Relaxed surfaces of HfMnF6 (Fm-3m)

Miller indices refer to the conventional cell with roughly a = 8.2 Å. A slab's termination, or an adsorbate's site, needn't be the most stable one. Unless it was free, the lattice is the bulk crystal's, which may come from another functional.

A (100) slab (36 F, 6 Hf and 6 Mn atoms), relaxed in r2SCAN:
48
Lattice="5.8047 0 0 0 11.6095 0 0 0 27.2116" pbc="T T F"
F 0 5.802 7.511
F 0 11.607 7.511
Hf 0 5.803 9.416
Hf 0 11.608 9.416
F 1.437 1.436 9.463
F 4.368 1.436 9.463
F 1.437 4.367 9.464
F 4.368 4.367 9.464
F 1.437 7.241 9.463
F 4.368 7.241 9.463
F 1.437 10.172 9.464
F 4.368 10.172 9.464
Mn 2.902 2.901 9.578
Mn 2.902 8.706 9.578
F 0 0 11.471
F 0 5.805 11.471
F 2.902 2.901 11.611
F 2.902 8.705 11.611
Mn 0 0 13.606
F 1.49 1.49 13.607
F 4.315 1.49 13.607
Hf 2.902 2.902 13.606
F 1.49 4.315 13.605
F 4.315 4.315 13.605
Mn 0 5.805 13.606
F 1.49 7.295 13.606
F 4.315 7.295 13.606
Hf 2.902 8.707 13.606
F 1.49 10.12 13.605
F 4.315 10.12 13.605
F 2.902 2.904 15.601
F 2.902 8.709 15.601
F 0 0 15.74
F 0 5.805 15.74
Mn 2.902 2.904 17.633
Mn 2.902 8.708 17.633
F 1.437 1.438 17.748
F 4.368 1.438 17.748
F 1.437 4.369 17.749
F 4.368 4.369 17.749
F 1.437 7.243 17.748
F 4.368 7.243 17.748
F 1.437 10.174 17.749
F 4.368 10.174 17.749
Hf 0 0.001 17.796
Hf 0 5.806 17.796
F 0 0.003 19.701
F 0 5.808 19.701
